Relaxed surfaces of Ba3S3MgTe2 (P63/m)

Miller indices refer to the conventional cell with roughly a = 10.1 Å, c = 6.0 Å. A slab's termination, or an adsorbate's site, needn't be the most stable one. Unless it was free, the lattice is the bulk crystal's, which may come from another functional.

A (10-10) slab (12 Ba, 4 Mg, 12 S and 8 Te atoms), relaxed in r2SCAN:
36
Lattice="6.113 0 0 0 10.2739 0 0 0 30.7116" pbc="T T F"
Ba 4.585 3.282 8.034
Te 3.205 10.264 7.988
Te 5.965 10.264 7.988
Ba 1.528 7.07 8.083
S 1.528 4.116 8.949
S 4.585 6.206 8.993
Ba 1.528 1.675 10.818
S 4.585 2.943 10.923
Mg 3.057 5.138 10.911
Mg 6.112 5.138 10.911
Ba 4.585 8.599 10.931
S 1.528 7.328 10.982
S 1.528 4.012 12.773
S 4.585 6.208 12.811
Te 0.149 0 13.863
Te 2.907 0 13.863
Ba 4.585 3.38 13.889
Ba 1.528 6.798 13.943
Ba 1.528 1.757 16.823
Te 3.206 5.137 16.849
Te 5.964 5.137 16.849
Ba 4.585 8.612 16.769
S 4.585 1.125 17.938
S 1.528 9.203 17.901
S 4.585 8.082 19.73
S 1.528 2.194 19.789
Ba 1.528 6.812 19.78
Mg 0.001 10.273 19.801
Mg 3.056 10.273 19.801
Ba 4.585 3.462 19.893
S 1.528 9.205 21.719
S 4.585 1.021 21.762
Ba 4.585 8.341 22.629
Ba 1.528 1.855 22.678
Te 0.148 5.147 22.724
Te 2.908 5.147 22.724
